Relaxed crystal structures

Sc2Rh3Ge5 (Cmc21), relaxed in r2SCAN:
{"group": "Cmc2_1", "cell": {"a": 4.085, "b": 24.092, "c": 6.68}, "sites": [["Sc", "4a", 0, 0.0206, 0], ["Sc", "4a", 0, 0.3246, 0.0117], ["Rh", "4a", 0, 0.1058, 0.2666], ["Rh", "4a", 0, 0.2799, 0.5005], ["Rh", "4a", 0, 0.4462, 0.2174], ["Ge", "4a", 0, 0.101, 0.6352], ["Ge", "4a", 0, 0.2066, 0.2204], ["Ge", "4a", 0, 0.2084, 0.783], ["Ge", "4a", 0, 0.3849, 0.5247], ["Ge", "4a", 0, 0.4551, 0.8348]]}

Sc2Rh3Ge5 (C2/c), relaxed in r2SCAN:
{"group": "C2/c", "cell": {"a": 11.029, "b": 12.012, "c": 5.735, "beta": 117.34}, "sites": [["Sc", "8f", 0.2727, 0.3556, 0.2663], ["Rh", "8f", 0.0954, 0.1435, 0.124], ["Rh", "4e", 0, 0.4985, 0.25], ["Ge", "8f", 0.326, 0.0914, 0.3308], ["Ge", "4e", 0, 0.2957, 0.25], ["Ge", "4e", 0, 0.7203, 0.25], ["Ge", "4e", 0, 0.9854, 0.25]]}

Sc2Rh3Ge5 (C2/c), relaxed in PBEsol:
{"group": "C2/c", "cell": {"a": 10.973, "b": 12.018, "c": 5.683, "beta": 117.6}, "sites": [["Sc", "8f", 0.2715, 0.3539, 0.2626], ["Rh", "8f", 0.093, 0.1446, 0.1242], ["Rh", "4e", 0, 0.5003, 0.25], ["Ge", "8f", 0.3232, 0.0891, 0.3295], ["Ge", "4e", 0, 0.298, 0.25], ["Ge", "4e", 0, 0.719, 0.25], ["Ge", "4e", 0, 0.9849, 0.25]]}

Tm5Rh4Ge10 (P4/mbm), relaxed in r2SCAN:
{"group": "P4/mbm", "cell": {"a": 12.896, "c": 4.236}, "sites": [["Tm", "2a", 0, 0, 0], ["Tm", "4h", 0.113, 0.613, 0.5], ["Tm", "4h", 0.3261, 0.8261, 0.5], ["Rh", "8i", 0.0209, 0.2454, 0], ["Ge", "4g", 0.4332, 0.9332, 0], ["Ge", "8i", 0.1624, 0.7991, 0], ["Ge", "8j", 0.0049, 0.1566, 0.5]]}

NdIrGe (Pnma), relaxed in r2SCAN:
{"group": "Pnma", "cell": {"a": 7.203, "b": 4.456, "c": 7.498}, "sites": [["Nd", "4c", 0.0164, 0.25, 0.1959], ["Ir", "4c", 0.3036, 0.25, 0.9094], ["Ge", "4c", 0.1779, 0.25, 0.585]]}

ErIrGe2 (Immm), relaxed in r2SCAN:
{"group": "Immm", "cell": {"a": 4.221, "b": 8.801, "c": 16.029}, "sites": [["Er", "4g", 0, 0.2394, 0], ["Er", "4i", 0, 0, 0.2052], ["Ir", "8l", 0, 0.249, 0.3552], ["Ge", "4i", 0, 0, 0.423], ["Ge", "4j", 0.5, 0, 0.0763], ["Ge", "8l", 0, 0.3467, 0.2019]]}

ErIrGe (Pnma), relaxed in r2SCAN:
{"group": "Pnma", "cell": {"a": 6.86, "b": 4.34, "c": 7.406}, "sites": [["Er", "4c", 0.0118, 0.25, 0.2006], ["Ir", "4c", 0.2947, 0.25, 0.9109], ["Ge", "4c", 0.1833, 0.25, 0.585]]}
